Relaxed structures from a DFT study of gaseous TiCl2(OMe)2; name: dichlorodimethoxotitanium

They can include metastable forms and fragments. An ion may have rearranged or come apart. Learned potentials proposed many of the starting structures.

The neutral form of TiCl2(OMe)2 (2 C, 2 Cl, 6 H, 2 O and 1 Ti atoms, singlet), relaxed in ωB97X-D3(BJ):
13
pbc="F F F"
Ti 0.083 -1.058 0.674
Cl -1.383 -2.687 0.374
Cl 1.052 -1.22 2.657
C -1.77 1.4 0.914
O -0.78 0.449 0.603
H -2.768 0.946 0.799
H -1.642 1.743 1.953
H -1.68 2.26 0.232
C 1.797 -0.333 -1.686
O 1.283 -1.074 -0.601
H 1.295 0.646 -1.758
H 2.878 -0.177 -1.542
H 1.635 -0.894 -2.62

The cation of TiCl2(OMe)2 (2 C, 2 Cl, 6 H, 2 O and 1 Ti atoms, charge +1, doublet), relaxed in ωB97X-D3(BJ):
13
pbc="F F F"
Ti -0.059 -0.812 0.63
Cl -1.151 -2.311 -0.456
Cl 0.857 -1.532 2.427
C -1.869 1.622 1.301
O -0.972 0.595 0.862
H -2.885 1.355 0.98
H -1.807 1.694 2.395
H -1.553 2.565 0.835
C 1.848 -0.665 -1.853
O 1.448 -0.279 -0.61
H 1.148 -1.331 -2.377
H 2.141 0.246 -2.426
H 2.854 -1.147 -1.708

The anion of TiCl2(OMe)2 (2 C, 2 Cl, 6 H, 2 O and 1 Ti atoms, charge -1, doublet), relaxed in ωB97X-D3(BJ):
13
pbc="F F F"
Ti -0.049 -0.072 0.118
Cl -1.578 -1.862 0.175
Cl 0.572 0.364 2.346
C -2.112 2.018 -0.006
O -0.956 1.417 -0.513
H -2.947 1.295 0.08
H -1.938 2.452 0.999
H -2.445 2.838 -0.673
C 2.312 -1.721 -0.494
O 1.466 -0.647 -0.784
H 3.116 -1.795 -1.254
H 2.796 -1.604 0.496
H 1.765 -2.684 -0.489
